Relaxed structures: P63mc CdBr2(0001) [4H polytype] on Fm-3m K2Pt(111)

7 cells of CdBr2(0001) on 4 of K2Pt(111), with [1-540] along [10-1]; the film is strained by +0.4% and +0.4% in the plane and +0.3% along its normal. The learned potential PET-MAD placed the film on the substrate, for up to three pairs of terminations. DFT then relaxed up to 6 Å on each side of the interface, with the rest of the substrate held and the rest of the film rigid, and the same atoms of each slab alone.

The interface (56 Br, 28 Cd, 48 K and 24 Pt atoms), relaxed in r2SCAN+rVV10:
156
Lattice="10.5998 0 0 -5.2999 9.1797 0 0 0 64" pbc="T T F"
K 0.008 0.014 7.597
K 5.308 0.014 7.597
K -2.642 4.604 7.597
K 2.658 4.604 7.597
Pt 2.655 1.543 8.755
Pt 7.955 1.543 8.755
Pt 0.005 6.133 8.755
Pt 5.305 6.133 8.755
K 0.01 3.073 9.834
K 5.31 3.073 9.834
K -2.64 7.663 9.834
K 2.66 7.663 9.834
K 2.65 1.532 11.987
K 7.95 1.532 11.987
K 0 6.122 11.987
K 5.3 6.122 11.987
Pt 0 3.06 13.055
Pt 5.3 3.06 13.055
Pt -2.65 7.65 13.055
Pt 2.65 7.65 13.055
K 0 0 14.137
K 5.3 0 14.137
K -2.65 4.59 14.137
K 2.65 4.59 14.137
K 0 3.06 16.301
K 5.3 3.06 16.301
K -2.65 7.65 16.301
K 2.65 7.65 16.301
Pt 0 0 17.383
Pt 5.3 0 17.383
Pt -2.65 4.59 17.383
Pt 2.65 4.59 17.383
K 2.65 1.53 18.465
K 7.95 1.53 18.465
K 0 6.12 18.465
K 5.3 6.12 18.465
K 0 0 20.628
K 5.3 0 20.628
K -2.65 4.59 20.628
K 2.65 4.59 20.628
Pt 2.65 1.53 21.71
Pt 7.95 1.53 21.71
Pt 0 6.12 21.71
Pt 5.3 6.12 21.71
K 0 3.06 22.792
K 5.3 3.06 22.792
K -2.65 7.65 22.792
K 2.65 7.65 22.792
K 2.65 1.53 24.956
K 7.95 1.53 24.956
K 0 6.12 24.956
K 5.3 6.12 24.956
Pt 0 3.06 26.038
Pt 5.3 3.06 26.038
Pt -2.65 7.65 26.038
Pt 2.65 7.65 26.038
K -0.003 0.003 27.144
K 5.303 0.006 27.14
K -2.647 4.588 27.144
K 2.65 4.59 27.15
K -0.026 3.083 29.306
K 5.327 3.094 29.297
K -2.65 7.626 29.28
K 2.653 7.655 29.287
Pt 5.302 0.017 30.378
Pt -2.631 4.601 30.427
Pt 2.659 4.614 30.4
Pt 5.277 9.174 30.392
K 2.63 1.519 31.342
K 7.922 1.529 31.599
K 5.351 6.137 31.576
K 0.016 6.182 31.559
Br 9.706 0.613 34.445
Br 6.663 3.224 34.441
Br -3.172 7.168 34.428
Br 0.622 8.467 34.415
Br 2.889 1.933 34.541
Br -0.125 4.515 34.484
Br 3.628 5.839 34.472
Cd 5.915 5.425 36.046
Cd -0.888 6.729 36.031
Cd 2.88 8.044 36.021
Cd 1.372 0.153 36.062
Cd 5.187 1.474 36.051
Cd 8.936 2.773 36.054
Cd 2.126 4.114 36.118
Br 7.429 1.032 37.602
Br 0.606 2.342 37.613
Br 4.423 3.669 37.606
Br -2.412 4.98 37.573
Br 1.375 6.308 37.607
Br 5.154 7.609 37.59
Br -1.64 8.9 37.586
Br 9.71 0.608 40.736
Br 2.895 1.92 40.736
Br 6.681 3.231 40.736
Br -0.133 4.543 40.736
Br 3.653 5.854 40.736
Br -3.162 7.165 40.736
Br 0.624 8.477 40.736
Cd 7.438 1.047 42.301
Cd 0.624 2.358 42.301
Cd 4.409 3.67 42.301
Cd -2.405 4.981 42.301
Cd 1.381 6.292 42.301
Cd 5.166 7.604 42.301
Cd -1.648 8.915 42.301
Br 1.38 0.173 43.868
Br 5.166 1.485 43.868
Br 8.952 2.796 43.868
Br 2.137 4.107 43.868
Br 5.923 5.419 43.868
Br -0.891 6.73 43.868
Br 2.895 8.042 43.868
Br 9.71 0.61 47.059
Br 2.896 1.921 47.059
Br 6.682 3.233 47.059
Br -0.132 4.544 47.059
Br 3.653 5.855 47.059
Br -3.161 7.167 47.059
Br 0.625 8.478 47.059
Cd 1.381 0.171 48.625
Cd 5.167 1.483 48.625
Cd 8.953 2.794 48.625
Cd 2.139 4.106 48.625
Cd 5.924 5.417 48.625
Cd -0.89 6.728 48.625
Cd 2.896 8.04 48.625
Br 7.438 1.046 50.19
Br 0.624 2.357 50.19
Br 4.409 3.669 50.19
Br -2.405 4.98 50.19
Br 1.381 6.292 50.19
Br 5.166 7.603 50.19
Br -1.648 8.915 50.19
Br 9.714 0.609 53.327
Br 2.9 1.92 53.327
Br 6.686 3.232 53.327
Br -0.129 4.543 53.327
Br 3.657 5.854 53.327
Br -3.157 7.166 53.327
Br 0.628 8.477 53.327
Cd 7.443 1.048 54.882
Cd 0.629 2.359 54.882
Cd 4.415 3.671 54.882
Cd -2.4 4.982 54.882
Cd 1.386 6.293 54.882
Cd 5.172 7.605 54.882
Cd -1.642 8.916 54.882
Br 1.384 0.174 56.44
Br 5.17 1.485 56.44
Br 8.955 2.797 56.44
Br 2.141 4.108 56.44
Br 5.927 5.419 56.44
Br -0.887 6.731 56.44
Br 2.898 8.042 56.44

The strained slab of P63mc CdBr2(0001) [4H polytype] alone (56 Br and 28 Cd atoms), relaxed in r2SCAN+rVV10:
84
Lattice="10.5998 0 0 -5.2999 9.1797 0 0 0 35.84" pbc="T T F"
Br 9.713 0.623 6.937
Br 2.899 1.933 6.938
Br 6.683 3.245 6.937
Br -0.132 4.557 6.937
Br 3.655 5.868 6.937
Br -3.159 7.179 6.938
Br 0.627 8.489 6.936
Cd 1.386 0.185 8.495
Cd 5.173 1.495 8.494
Cd 8.957 2.807 8.495
Cd 2.143 4.119 8.494
Cd 5.929 5.431 8.495
Cd -0.886 6.743 8.495
Cd 2.9 8.054 8.495
Br 7.443 1.057 10.049
Br 0.628 2.367 10.047
Br 4.415 3.679 10.047
Br -2.4 4.991 10.047
Br 1.386 6.303 10.047
Br 5.172 7.614 10.048
Br -1.644 8.926 10.048
Br 9.718 0.62 13.201
Br 2.904 1.931 13.201
Br 6.69 3.243 13.201
Br -0.125 4.554 13.201
Br 3.661 5.865 13.201
Br -3.153 7.177 13.201
Br 0.633 8.488 13.201
Cd 7.446 1.058 14.766
Cd 0.632 2.37 14.766
Cd 4.418 3.681 14.766
Cd -2.396 4.993 14.766
Cd 1.389 6.304 14.766
Cd 5.175 7.615 14.766
Cd -1.639 8.927 14.766
Br 1.389 0.185 16.332
Br 5.175 1.496 16.332
Br 8.96 2.808 16.332
Br 2.146 4.119 16.332
Br 5.932 5.43 16.332
Br -0.882 6.742 16.332
Br 2.903 8.053 16.332
Br 9.719 0.621 19.524
Br 2.905 1.933 19.524
Br 6.69 3.244 19.524
Br -0.124 4.556 19.524
Br 3.662 5.867 19.524
Br -3.152 7.178 19.524
Br 0.633 8.49 19.524
Cd 1.39 0.183 21.089
Cd 5.176 1.494 21.089
Cd 8.961 2.806 21.089
Cd 2.147 4.117 21.089
Cd 5.933 5.428 21.089
Cd -0.881 6.74 21.089
Cd 2.904 8.051 21.089
Br 7.446 1.058 22.654
Br 0.632 2.369 22.654
Br 4.418 3.68 22.654
Br -2.396 4.992 22.654
Br 1.389 6.303 22.654
Br 5.175 7.615 22.654
Br -1.639 8.926 22.654
Br 9.723 0.62 25.792
Br 2.908 1.932 25.792
Br 6.694 3.243 25.792
Br -0.12 4.554 25.792
Br 3.666 5.866 25.792
Br -3.148 7.177 25.792
Br 0.637 8.489 25.792
Cd 7.452 1.059 27.346
Cd 0.638 2.371 27.346
Cd 4.423 3.682 27.346
Cd -2.391 4.994 27.346
Cd 1.395 6.305 27.346
Cd 5.18 7.616 27.346
Cd -1.634 8.928 27.346
Br 1.393 0.185 28.904
Br 5.178 1.497 28.904
Br 8.964 2.808 28.904
Br 2.15 4.12 28.904
Br 5.936 5.431 28.904
Br -0.879 6.742 28.904
Br 2.907 8.054 28.904
